Relaxed surfaces of Ta4BeAl (I422)

Miller indices refer to the conventional cell with roughly a = 6.1 Å, c = 5.0 Å. A slab's termination, or an adsorbate's site, needn't be the most stable one. Unless it was free, the lattice is the bulk crystal's, which may come from another functional.

A (211) slab (5 Al, 5 Be and 20 Ta atoms), relaxed in r2SCAN+rVV10 with the first 10 atoms held:
30
Lattice="5.0338 0 0 1.3997 7.8047 0 0 0 25.7844" pbc="T T F"
Ta 5.126 7.135 10.856
Be 2.611 3.56 11.078
Al 1.4 5.339 12.288
Ta 3.919 1.764 12.51
Ta 2.705 7.572 12.83
Ta 3.917 4.887 12.954
Ta 1.303 2.89 13.275
Be 5.222 7.119 13.497
Al 2.611 1.094 14.706
Ta 1.496 5.324 14.928
Al 2.503 6.063 7.188
Ta 5.226 2.502 7.845
Ta 2.494 0.442 8.087
Ta 4.987 5.587 8.253
Ta 2.563 3.644 8.499
Be 6.427 7.804 8.657
Al 3.823 1.77 9.888
Ta 2.69 5.991 10.012
Ta 5.14 3.988 10.399
Ta 1.315 1.289 10.511
Ta 5.13 0.675 15.343
Ta 3.92 3.384 15.297
Ta 3.937 6.449 15.736
Be 1.388 2.898 15.879
Ta 2.609 1.1 17.315
Al 5.258 4.684 17.328
Ta 1.656 6.949 17.518
Ta 2.735 4.156 17.655
Ta 5.094 2.042 17.898
Be 4.05 6.55 18.263

A (112) slab (5 Al, 5 Be and 20 Ta atoms), relaxed in r2SCAN+rVV10:
30
Lattice="5.0338 0 0 0 8.773 0 0 0 24.8685" pbc="T T F"
Al 1.232 8.71 7.66
Ta 2.522 2.331 7.821
Be 1.083 4.382 8.182
Ta 3.55 5.19 8.253
Ta 3.755 7.904 8.353
Ta 0.012 2.108 8.878
Ta 1.268 6.641 9.447
Ta 2.482 0.736 10.156
Ta 2.52 3.617 10.263
Al 5.031 4.415 10.281
Be 5.025 8.752 10.351
Ta 3.669 6.594 10.967
Ta 0.129 2.204 11.722
Al 3.822 0.05 12.434
Be 3.822 4.38 12.434
Ta 1.306 5.206 12.434
Ta 1.306 7.957 12.434
Ta 2.482 2.204 13.147
Ta 3.976 6.594 13.902
Be 2.62 8.752 14.517
Ta 0.091 3.617 14.606
Al 2.613 4.415 14.588
Ta 0.129 0.736 14.712
Ta 1.343 6.641 15.422
Ta 2.599 2.108 15.991
Ta 3.89 7.904 16.515
Ta 4.094 5.19 16.616
Be 1.529 4.382 16.687
Ta 0.089 2.331 17.047
Al 1.379 8.71 17.208

A (310) slab (6 Al, 6 Be and 24 Ta atoms), relaxed in r2SCAN+rVV10:
36
Lattice="4.9387 0 0 2.4693 9.8085 0 0 0 25.4292" pbc="T T F"
Al 4.894 3.776 7.368
Be 2.428 3.796 7.718
Ta 6.242 9.629 7.749
Ta 6.222 6.199 7.774
Ta 1.202 1.457 8.205
Ta 3.669 8.187 8.419
Ta 3.75 5.517 9.192
Ta 3.748 2.328 9.481
Ta 1.184 4.101 9.879
Al 2.462 0.083 9.983
Be 4.945 0.054 9.956
Ta 6.17 7.59 9.996
Ta 1.211 1.804 11.526
Al 2.467 5.78 11.53
Ta 3.694 8.143 11.512
Be 4.94 5.816 11.607
Ta 3.723 3.509 12.022
Ta 3.73 0.331 12.268
Ta 6.199 7.515 13.162
Ta 1.254 4.338 13.407
Be 2.471 2.03 13.822
Al 4.936 2.066 13.899
Ta 3.68 6.043 13.904
Ta 3.694 9.512 13.917
Ta 3.701 0.257 15.433
Al 4.931 7.763 15.446
Be 2.476 7.793 15.473
Ta 3.653 3.746 15.55
Ta 6.217 5.519 15.948
Ta 1.281 2.33 16.237
Ta 3.669 9.468 17.01
Ta 3.671 6.39 17.224
Ta 3.752 1.648 17.655
Be 4.897 4.051 17.711
Ta 6.242 8.027 17.68
Al 2.424 4.071 18.061

A (510) slab (9 Al, 9 Be and 36 Ta atoms), relaxed in r2SCAN+rVV10:
54
Lattice="4.9387 0 0 2.4693 15.8157 0 0 0 25.7251" pbc="T T F"
Al 4.88 9.309 7.592
Ta 6.168 11.747 7.785
Be 2.391 9.387 7.966
Ta 3.657 13.639 8.135
Ta 3.785 5.623 8.525
Al 2.459 0.173 8.717
Ta 1.193 7.244 8.796
Be 4.947 0.091 9.04
Ta 3.807 2.556 8.962
Ta 3.726 11.244 9.203
Ta 1.229 4.361 9.318
Ta 6.117 13.639 9.61
Ta 3.746 8.316 9.938
Ta 6.128 10.063 10.112
Ta 1.291 1.954 10.531
Be 4.95 6.146 10.729
Al 2.485 6.184 10.734
Ta 3.709 14.459 10.836
Ta 3.721 3.957 11.131
Ta 3.706 0.603 11.244
Al 2.454 12.078 11.395
Be 4.93 12.087 11.465
Ta 6.144 8.037 12.048
Ta 3.703 9.852 12.263
Ta 1.247 4.749 12.535
Ta 6.188 14.028 12.745
Be 2.487 2.433 12.863
Al 4.956 2.433 12.863
Ta 3.719 6.654 12.981
Ta 1.247 0.117 13.19
Ta 6.173 10.83 13.462
Ta 3.675 12.645 13.677
Be 2.461 8.595 14.26
Al 4.923 8.604 14.33
Ta 3.706 4.264 14.481
Ta 3.721 0.909 14.594
Ta 1.239 6.223 14.89
Be 2.48 14.537 14.996
Al 4.954 14.498 14.991
Ta 1.291 2.913 15.194
Ta 3.659 10.619 15.613
Ta 6.216 12.366 15.787
Ta 3.648 7.043 16.115
Ta 1.229 0.505 16.407
Ta 6.196 9.438 16.522
Be 4.947 4.776 16.685
Ta 3.807 2.311 16.763
Ta 3.662 13.438 16.929
Al 2.459 4.693 17.008
Ta 6.255 15.059 17.2
Ta 1.188 7.043 17.59
Be 4.861 11.295 17.759
Ta 3.699 8.935 17.941
Al 2.411 11.373 18.133

A (101) slab (8 Al, 8 Be and 32 Ta atoms), relaxed in r2SCAN+rVV10:
48
Lattice="6.2034 0 0 0 7.9293 0 0 0 30.3551" pbc="T T F"
Al 0.665 0.767 7.509
Ta 0.933 3.825 8.178
Ta 4.035 7.892 8.177
Ta 1.877 6.375 9.02
Ta 5.073 2.321 9.055
Be 3.104 4.006 9.386
Ta 2.159 1.597 9.631
Ta 5.249 5.548 9.566
Be 6.132 7.925 9.577
Ta 0.937 4.003 10.94
Ta 4.049 0.033 11.009
Al 3.125 5.504 11.226
Al 0.033 1.54 11.323
Ta 4.075 3.054 11.678
Ta 0.989 7.006 11.702
Ta 2.125 1.532 12.925
Ta 5.184 5.515 12.881
Be 6.188 3.078 13.242
Be 3.087 7.038 13.257
Ta 5.198 0.656 13.605
Ta 2.118 4.64 13.555
Ta 4.053 3.082 14.816
Ta 0.96 7.051 14.825
Al 6.197 4.615 15.143
Al 3.095 0.649 15.212
Ta 0.951 2.181 15.54
Ta 4.062 6.141 15.53
Ta 5.22 0.624 16.801
Ta 2.096 4.608 16.75
Be 3.086 2.185 17.113
Be 6.189 6.154 17.098
Ta 5.227 3.731 17.43
Ta 2.083 7.677 17.474
Ta 0.974 2.21 18.677
Ta 4.091 6.187 18.653
Al 3.135 3.724 19.032
Al 0.023 7.688 19.129
Ta 0.947 5.23 19.346
Ta 4.039 1.261 19.415
Ta 5.261 3.666 20.724
Be 3.031 5.268 20.779
Ta 2.147 7.645 20.789
Be 0.002 1.257 20.969
Ta 1.972 2.942 21.3
Ta 4.979 6.817 21.335
Ta 4.035 1.439 22.177
Ta 0.933 5.301 22.178
Al 3.767 4.497 22.846

A (201) slab (8 Al, 8 Be and 32 Ta atoms), relaxed in r2SCAN+rVV10:
48
Lattice="6.2034 0 0 0 11.6638 0 0 0 24.4416" pbc="T T F"
Al 6.044 1.9 7.397
Be 3.11 7.996 7.641
Ta 2.162 0.422 7.739
Ta 0.852 6.199 7.66
Ta 1.949 3.589 7.936
Ta 1.18 9.588 7.912
Al 3.24 5.809 8.634
Ta 4.04 10.11 8.758
Ta 5.316 4.173 8.861
Be 6.197 11.652 9.001
Ta 4.035 1.562 9.226
Ta 5.283 7.419 9.179
Ta 0.955 2.159 9.995
Ta 2.143 7.997 9.961
Be 3.092 3.713 10.245
Al 0.006 9.609 10.255
Ta 1.094 5.297 10.359
Ta 2.145 11.116 10.472
Ta 4.032 5.912 11.274
Ta 5.208 0.106 11.43
Be 0.026 7.489 11.532
Al 3.035 1.652 11.657
Ta 5.207 3.172 11.698
Ta 4.08 9.045 11.695
Ta 2.105 3.868 12.743
Ta 0.978 9.659 12.746
Al 6.137 5.389 12.785
Be 3.127 11.215 12.909
Ta 2.106 6.934 13.012
Ta 0.931 1.128 13.168
Ta 5.247 7.588 13.969
Ta 4.195 1.743 14.083
Be 6.194 3.328 14.196
Al 3.108 9.095 14.186
Ta 4.057 4.881 14.447
Ta 5.245 10.707 14.481
Ta 0.933 5.479 15.216
Ta 2.181 11.285 15.262
Be 3.096 7.052 15.44
Ta 2.214 2.868 15.581
Ta 0.938 8.594 15.683
Al 0.138 1.231 15.807
Ta 5.051 3.451 16.506
Ta 4.282 9.116 16.529
Ta 5.264 6.618 16.703
Ta 3.954 0.841 16.782
Be 0.008 10.707 16.8
Al 2.942 5.14 17.045

A (431) slab (9 Al, 9 Be and 36 Ta atoms), relaxed in r2SCAN+rVV10 with the first 22 atoms held:
54
Lattice="5.0338 0 0 1.5881 15.6884 0 0 0 25.472" pbc="T T F"
Be 1.4 7.424 10.63
Ta 5.128 5.133 10.802
Ta 1.494 11.782 11.06
Al 5.222 9.49 11.232
Ta 5.13 2.026 11.342
Ta 2.515 3.333 11.723
Be 4.011 11.556 11.834
Ta 2.705 9.265 12.005
Ta 2.517 0.225 12.263
Al 2.799 13.622 12.435
Ta 2.708 6.158 12.546
Ta 5.126 7.465 12.926
Be 0 0 13.037
Ta 5.316 13.397 13.209
Ta 5.128 4.357 13.466
Al 3.822 2.066 13.638
Ta 5.319 10.29 13.749
Ta 2.703 11.597 14.13
Be 2.611 4.132 14.24
Ta 1.306 1.841 14.412
Ta 2.705 8.489 14.67
Al 1.4 6.198 14.842
Al 3.838 12.605 7.352
Ta 4.022 5.253 7.929
Ta 5.256 14.835 7.862
Ta 1.263 6.67 8.261
Be 2.744 14.754 8.282
Ta 1.332 12.513 8.502
Al 5.031 1.348 8.582
Ta 1.32 3.713 8.682
Ta 1.525 9.466 9.006
Ta 3.918 10.764 9.358
Be 3.829 3.325 9.473
Ta 2.492 1.011 9.664
Ta 3.934 7.694 9.686
Al 2.627 5.419 10.086
Ta 4.071 13.513 10.08
Ta 6.498 14.951 10.48
Ta 2.882 14.424 14.994
Ta 3.767 0.074 15.394
Be 5.203 8.238 15.363
Ta 3.913 5.951 15.744
Ta 5.299 12.731 15.789
Ta 3.839 2.906 16.152
Al 4.007 10.425 16.192
Ta 1.305 4.026 16.396
Be 2.758 12.443 16.559
Ta 1.477 9.815 16.815
Ta 1.428 1.086 16.979
Ta 1.46 7.091 17.225
Ta 3.931 8.169 17.531
Al 1.632 14.44 17.477
Ta 4.154 14.419 17.673
Be 3.883 0.923 17.753

A (213) slab (8 Al, 8 Be and 32 Ta atoms), relaxed in r2SCAN+rVV10 with the first 18 atoms held:
48
Lattice="5.0338 0 0 1.2113 13.3343 0 0 0 26.1536" pbc="T T F"
Be 5.034 8.658 11.307
Ta 2.517 9.453 11.437
Ta 3.726 6.384 11.625
Ta 5.13 1.927 11.697
Ta 2.517 12.192 11.885
Al 5.034 12.987 12.015
Be 3.822 3.982 12.723
Ta 1.306 4.777 12.853
Ta 2.515 1.707 13.041
Ta 5.13 10.585 13.113
Ta 1.306 7.516 13.301
Al 3.822 8.311 13.431
Be 3.822 12.64 14.139
Ta 0.094 0.101 14.269
Ta 3.919 5.909 14.529
Ta 2.515 10.365 14.456
Ta 5.128 2.839 14.716
Al 2.611 3.635 14.846
Al 1.237 0.235 7.445
Ta 2.523 2.67 7.838
Ta 5.01 12.484 7.962
Be 1.124 4.661 8.521
Ta 3.581 5.435 8.723
Ta 5.06 2.307 8.828
Al 1.143 9.05 8.805
Ta 2.565 11.36 9.07
Ta 3.656 8.129 9.299
Be 0.026 0.004 9.942
Ta 2.544 0.738 9.902
Ta 1.275 6.671 10.151
Ta 5.029 11.051 10.271
Ta 2.542 3.56 10.453
Al 5.055 4.331 10.593
Be 2.589 7.961 15.501
Ta 5.126 8.669 15.8
Ta 2.718 1.171 15.923
Ta 1.314 5.706 16.019
Ta 5.133 11.525 16.112
Al 2.615 12.256 16.24
Be 1.517 3.271 16.918
Ta 4.096 4.05 16.982
Ta 0.154 1.048 17.146
Ta 3.86 6.761 17.307
Ta 2.588 9.836 17.323
Al 1.352 7.494 18.099
Be 1.503 12.04 18.309
Ta 4.115 12.855 18.269
Ta 5.099 9.921 18.355
